Relaxed structures: Cmcm TaB(010) on P-3m1 Ge2Sb2Te5(0001)

11 cells of TaB(010) on 7 of Ge2Sb2Te5(0001), with [20-1] along [1-100]; the film is strained by +1.3% and −5.0% in the plane and +1.3% along its normal. The learned potential PET-MAD placed the film on the substrate, for up to three pairs of terminations. DFT then relaxed up to 6 Å on each side of the interface, with the rest of the substrate held and the rest of the film rigid, and the same atoms of each slab alone.

The interface (66 B, 28 Ge, 28 Sb, 66 Ta and 70 Te atoms), relaxed in r2SCAN+rVV10:
258
Lattice="0 7.3495 0 -14.8514 -3.6748 0 0 0 60.48" pbc="T T F"
Te -12.727 -2.448 7.472
Te -14.848 1.227 7.472
Te -10.605 1.227 7.472
Te -6.362 1.227 7.472
Te -2.118 1.227 7.472
Te -8.483 4.902 7.472
Te -4.24 4.902 7.472
Sb -14.846 -3.671 9.178
Sb -12.724 0.004 9.178
Sb -8.481 0.004 9.178
Sb -4.238 0.004 9.178
Sb -10.603 3.679 9.178
Sb -6.359 3.679 9.178
Sb -2.116 3.679 9.178
Te -14.849 -1.223 11.194
Te -10.606 -1.223 11.194
Te -6.363 -1.223 11.194
Te -12.728 2.452 11.194
Te -8.484 2.452 11.194
Te -4.241 2.452 11.194
Te -2.12 6.127 11.194
Ge -12.73 -2.45 12.854
Ge -10.608 1.225 12.854
Ge -6.365 1.225 12.854
Ge -2.122 1.225 12.854
Ge -8.486 4.9 12.854
Ge -4.243 4.9 12.854
Ge 0 4.9 12.854
Te -12.73 0 14.572
Te -8.486 0 14.572
Te -4.243 0 14.572
Te 0 0 14.572
Te -10.608 3.675 14.572
Te -6.365 3.675 14.572
Te -2.122 3.675 14.572
Ge -10.608 -1.225 16.291
Ge -6.365 -1.225 16.291
Ge -12.73 2.45 16.291
Ge -8.486 2.45 16.291
Ge -4.243 2.45 16.291
Ge 0 2.45 16.291
Ge -2.122 6.125 16.291
Te -12.73 -2.45 17.95
Te -10.608 1.225 17.95
Te -6.365 1.225 17.95
Te -2.122 1.225 17.95
Te -8.486 4.9 17.95
Te -4.243 4.9 17.95
Te 0 4.9 17.95
Sb -12.73 0 19.98
Sb -8.486 0 19.98
Sb -4.243 0 19.98
Sb 0 0 19.98
Sb -10.608 3.675 19.98
Sb -6.365 3.675 19.98
Sb -2.122 3.675 19.98
Te -10.608 -1.225 21.682
Te -6.365 -1.225 21.682
Te -12.73 2.45 21.682
Te -8.486 2.45 21.682
Te -4.243 2.45 21.682
Te 0 2.45 21.682
Te -2.122 6.125 21.682
Te -12.73 -2.45 24.793
Te -10.608 1.225 24.793
Te -6.365 1.225 24.793
Te -2.122 1.225 24.793
Te -8.486 4.9 24.793
Te -4.243 4.9 24.793
Te 0 4.9 24.793
Sb -12.73 0 26.495
Sb -8.486 0 26.495
Sb -4.243 0 26.495
Sb 0 0 26.495
Sb -10.608 3.675 26.495
Sb -6.365 3.675 26.495
Sb -2.122 3.675 26.495
Te -10.608 -1.225 28.525
Te -6.365 -1.225 28.525
Te -12.73 2.45 28.525
Te -8.486 2.45 28.525
Te -4.243 2.45 28.525
Te 0 2.45 28.525
Te -2.122 6.125 28.525
Ge -12.73 -2.45 30.184
Ge -10.608 1.225 30.184
Ge -6.365 1.225 30.184
Ge -2.122 1.225 30.184
Ge -8.486 4.9 30.184
Ge -4.243 4.9 30.184
Ge 0 4.9 30.184
Te -12.73 0 31.903
Te -8.486 0 31.903
Te -4.243 0 31.903
Te 0 0 31.903
Te -10.608 3.675 31.903
Te -6.365 3.675 31.903
Te -2.122 3.675 31.903
Ge -10.608 -1.225 33.621
Ge -6.365 -1.225 33.621
Ge -12.73 2.45 33.621
Ge -8.486 2.45 33.621
Ge -4.243 2.45 33.621
Ge 0 2.45 33.621
Ge -2.122 6.125 33.621
Te -12.604 -2.537 35.109
Te -10.602 1.202 35.237
Te -6.367 1.191 35.258
Te -8.542 4.936 35.254
Te -4.287 4.948 35.308
Te -0.06 5.018 35.261
Te -2.051 1.325 35.355
Sb -14.616 -2.906 37.055
Sb -4.384 -0.075 37.116
Sb -9.735 3.083 37.221
Sb -13.591 -0.197 37.524
Sb -1.678 4.035 37.501
Sb -6.862 2.783 37.605
Te -11.788 -2.119 39.312
Sb -6.26 0.472 39.278
Te -2.413 6.31 39.305
Te -9.831 1.012 39.818
Te -13.663 2.14 39.886
Te -4.281 3.355 39.917
Te -8.254 4.794 39.865
Te -0.442 1.94 39.998
Ta -13.119 -2.812 41.733
Ta -10.373 -1.419 41.696
Ta -7.746 -0.153 41.714
Ta -5.018 1.274 41.767
Ta -9.059 2.87 41.824
Ta -3.618 5.488 41.769
Ta -0.917 6.923 41.756
Ta -14.441 0.238 41.865
Ta -11.739 1.554 41.853
Ta -2.344 2.556 41.9
Ta -6.317 4.214 41.853
B -5.665 -0.973 42.588
B -12.425 -0.609 42.635
B -2.982 0.39 42.61
B -7.03 2.056 42.636
B -11.066 3.719 42.626
B -9.716 0.692 42.717
B -0.27 1.707 42.741
B -13.78 2.406 42.736
B -1.617 4.714 42.66
B -8.377 5.072 42.709
B -4.33 3.392 42.769
B -4.325 -0.292 43.533
B -7.018 -1.617 43.579
B -13.766 -1.292 43.605
B -11.072 0.037 43.606
B -1.628 1.039 43.613
B -8.366 1.375 43.601
B -5.68 2.712 43.633
B -12.419 3.069 43.602
B -9.727 4.397 43.581
B -0.278 5.403 43.626
B -2.973 4.065 43.65
Ta -14.444 -3.453 44.417
Ta -11.741 -2.122 44.353
Ta -9.047 -0.796 44.398
Ta -6.351 0.534 44.352
Ta -13.094 0.878 44.413
Ta -3.653 1.862 44.414
Ta -10.395 2.227 44.405
Ta -0.95 3.222 44.418
Ta -7.696 3.554 44.397
Ta -5.004 4.911 44.408
Ta -2.301 6.238 44.367
Ta -7.022 -1.622 46.244
Ta -13.768 -1.287 46.245
Ta -4.324 -0.287 46.242
Ta -11.072 0.046 46.243
Ta -1.623 1.047 46.248
Ta -8.369 1.382 46.24
Ta -5.676 2.718 46.24
Ta -12.419 3.054 46.244
Ta -2.971 4.057 46.243
Ta -9.724 4.388 46.243
Ta -0.274 5.393 46.245
B -14.447 -3.461 47.006
B -11.747 -2.125 47.006
B -9.047 -0.788 47.006
B -6.347 0.548 47.006
B -13.097 0.882 47.006
B -3.646 1.884 47.006
B -10.397 2.218 47.006
B -0.946 3.22 47.006
B -7.697 3.554 47.006
B -4.997 4.891 47.006
B -2.296 6.227 47.006
B -13.097 -2.792 48.018
B -10.397 -1.456 48.018
B -7.697 -0.12 48.018
B -14.447 0.214 48.018
B -4.996 1.217 48.018
B -11.747 1.551 48.018
B -2.296 2.553 48.018
B -9.047 2.887 48.018
B -6.346 4.223 48.018
B -3.646 5.559 48.018
B -0.946 6.896 48.018
Ta -5.672 -0.955 48.774
Ta -12.423 -0.621 48.774
Ta -2.972 0.381 48.774
Ta -9.723 0.715 48.774
Ta -0.272 1.717 48.774
Ta -7.022 2.051 48.774
Ta -13.773 2.386 48.774
Ta -4.322 3.388 48.774
Ta -11.073 3.722 48.774
Ta -1.622 4.724 48.774
Ta -8.372 5.058 48.774
Ta -13.099 -2.793 50.605
Ta -10.399 -1.456 50.605
Ta -7.698 -0.12 50.605
Ta -14.449 0.214 50.605
Ta -4.998 1.216 50.605
Ta -11.749 1.55 50.605
Ta -2.298 2.552 50.605
Ta -9.048 2.886 50.605
Ta -6.348 4.223 50.605
Ta -3.648 5.559 50.605
Ta -0.948 6.895 50.605
B -5.674 -0.956 51.395
B -12.424 -0.622 51.395
B -2.973 0.38 51.395
B -9.724 0.714 51.395
B -0.273 1.716 51.395
B -7.024 2.05 51.395
B -13.774 2.384 51.395
B -4.323 3.387 51.395
B -11.074 3.721 51.395
B -1.623 4.723 51.395
B -8.374 5.057 51.395
B -7.024 -1.625 52.34
B -13.774 -1.291 52.34
B -4.323 -0.289 52.34
B -11.074 0.045 52.34
B -1.623 1.047 52.34
B -8.374 1.381 52.34
B -5.674 2.717 52.34
B -12.424 3.052 52.34
B -2.973 4.054 52.34
B -9.724 4.388 52.34
B -0.273 5.39 52.34
Ta -14.45 -3.461 53.148
Ta -11.75 -2.125 53.148
Ta -9.05 -0.789 53.148
Ta -6.349 0.548 53.148
Ta -13.1 0.882 53.148
Ta -3.649 1.884 53.148
Ta -10.4 2.218 53.148
Ta -0.949 3.22 53.148
Ta -7.7 3.554 53.148
Ta -4.999 4.89 53.148
Ta -2.299 6.227 53.148

The strained slab of Cmcm TaB(010) alone (66 B and 66 Ta atoms), relaxed in r2SCAN+rVV10:
132
Lattice="0 7.3495 0 -14.8514 -3.6748 0 0 0 25.6" pbc="T T F"
Ta -13 -2.804 7.137
Ta -10.3 -1.467 7.137
Ta -7.6 -0.131 7.137
Ta -14.35 0.203 7.137
Ta -4.899 1.205 7.137
Ta -11.65 1.54 7.137
Ta -2.199 2.541 7.137
Ta -8.95 2.876 7.137
Ta -6.25 4.212 7.137
Ta -3.549 5.549 7.137
Ta -0.849 6.885 7.137
B -5.574 -0.966 7.929
B -12.325 -0.632 7.929
B -2.874 0.37 7.929
B -9.625 0.704 7.928
B -0.174 1.706 7.929
B -6.925 2.04 7.928
B -13.675 2.375 7.929
B -4.224 3.377 7.929
B -10.975 3.711 7.929
B -1.524 4.713 7.928
B -8.275 5.047 7.929
B -6.925 -1.634 8.865
B -13.675 -1.3 8.865
B -4.224 -0.298 8.865
B -10.975 0.036 8.864
B -1.524 1.038 8.865
B -8.275 1.372 8.864
B -5.574 2.709 8.864
B -12.325 3.043 8.865
B -2.874 4.045 8.864
B -9.625 4.379 8.865
B -0.174 5.381 8.865
Ta -14.35 -3.472 9.671
Ta -11.65 -2.135 9.671
Ta -8.95 -0.799 9.671
Ta -6.25 0.537 9.671
Ta -13 0.871 9.671
Ta -3.549 1.873 9.671
Ta -10.3 2.207 9.671
Ta -0.849 3.21 9.671
Ta -7.599 3.544 9.671
Ta -4.899 4.88 9.671
Ta -2.199 6.216 9.671
Ta -6.925 -1.634 11.538
Ta -13.675 -1.3 11.538
Ta -4.224 -0.298 11.538
Ta -10.975 0.036 11.538
Ta -1.524 1.038 11.538
Ta -8.275 1.372 11.538
Ta -5.574 2.708 11.539
Ta -12.325 3.043 11.538
Ta -2.874 4.045 11.538
Ta -9.625 4.379 11.538
Ta -0.174 5.381 11.538
B -14.35 -3.472 12.296
B -11.65 -2.136 12.296
B -8.95 -0.799 12.296
B -6.249 0.537 12.296
B -13 0.871 12.296
B -3.549 1.873 12.296
B -10.3 2.207 12.296
B -0.849 3.209 12.296
B -7.599 3.544 12.296
B -4.899 4.88 12.296
B -2.199 6.216 12.296
B -13 -2.803 13.309
B -10.299 -1.467 13.309
B -7.599 -0.131 13.309
B -14.35 0.204 13.309
B -4.899 1.206 13.309
B -11.649 1.54 13.309
B -2.199 2.542 13.309
B -8.949 2.876 13.309
B -6.249 4.212 13.309
B -3.549 5.549 13.309
B -0.848 6.885 13.309
Ta -5.575 -0.966 14.065
Ta -12.325 -0.632 14.065
Ta -2.875 0.37 14.065
Ta -9.625 0.704 14.065
Ta -0.174 1.706 14.065
Ta -6.925 2.041 14.065
Ta -13.676 2.375 14.065
Ta -4.225 3.377 14.065
Ta -10.975 3.711 14.065
Ta -1.524 4.713 14.065
Ta -8.275 5.047 14.065
Ta -13.001 -2.804 15.895
Ta -10.301 -1.467 15.895
Ta -7.601 -0.131 15.895
Ta -14.351 0.203 15.895
Ta -4.901 1.205 15.895
Ta -11.651 1.539 15.895
Ta -2.2 2.541 15.895
Ta -8.951 2.876 15.895
Ta -6.251 4.212 15.895
Ta -3.55 5.548 15.895
Ta -0.85 6.884 15.895
B -5.576 -0.967 16.686
B -12.327 -0.633 16.686
B -2.876 0.369 16.686
B -9.627 0.703 16.686
B -0.176 1.705 16.686
B -6.926 2.039 16.686
B -13.677 2.374 16.686
B -4.226 3.376 16.686
B -10.977 3.71 16.686
B -1.526 4.712 16.686
B -8.277 5.046 16.686
B -6.926 -1.636 17.631
B -13.677 -1.302 17.631
B -4.226 -0.3 17.631
B -10.977 0.034 17.631
B -1.526 1.036 17.631
B -8.277 1.37 17.631
B -5.576 2.707 17.631
B -12.327 3.041 17.631
B -2.876 4.043 17.631
B -9.627 4.377 17.631
B -0.176 5.379 17.631
Ta -14.353 -3.472 18.439
Ta -11.653 -2.136 18.439
Ta -8.952 -0.8 18.439
Ta -6.252 0.537 18.439
Ta -13.003 0.871 18.439
Ta -3.552 1.873 18.439
Ta -10.302 2.207 18.439
Ta -0.852 3.209 18.439
Ta -7.602 3.543 18.439
Ta -4.902 4.88 18.439
Ta -2.202 6.216 18.439
